Relaxed crystal structures

NaUO2(BO3) (P63/mmc), relaxed in r2SCAN:
{"group": "P6_3/mmc", "cell": {"a": 4.949, "c": 9.123}, "sites": [["Na", "2a", 0, 0, 0], ["U", "2c", "1/3", "2/3", 0.25], ["B", "2d", "1/3", "2/3", 0.75], ["O", "4f", "1/3", "2/3", 0.0533], ["O", "6h", 0.8253, 0.6506, 0.25]]}

NaThO(BO3) (P-6m2), relaxed in r2SCAN:
{"group": "P-6m2", "cell": {"a": 5.099, "c": 4.373}, "sites": [["Na", "1a", 0, 0, 0], ["Th", "1d", "1/3", "2/3", 0.5], ["B", "1f", "2/3", "1/3", 0.5], ["O", "1c", "1/3", "2/3", 0], ["O", "3k", 0.8217, 0.1783, 0.5]]}

Na3Ta3O6(BO3)2 (P-62m), relaxed in r2SCAN:
{"group": "P-62m", "cell": {"a": 8.679, "c": 3.865}, "sites": [["Na", "3g", 0.5806, 0, 0.5], ["Ta", "3f", 0.2484, 0, 0], ["B", "2c", "1/3", "2/3", 0], ["O", "3f", 0.8077, 0, 0], ["O", "3g", 0.2636, 0, 0.5], ["O", "6j", 0.5124, 0.1747, 0]]}

NaNpO2(BO3) (P63/mmc), relaxed in r2SCAN:
{"group": "P6_3/mmc", "cell": {"a": 4.941, "c": 9.035}, "sites": [["Na", "2a", 0, 0, 0], ["Np", "2c", "1/3", "2/3", 0.25], ["B", "2d", "1/3", "2/3", 0.75], ["O", "4f", "1/3", "2/3", 0.0541], ["O", "6h", 0.8254, 0.6508, 0.25]]}
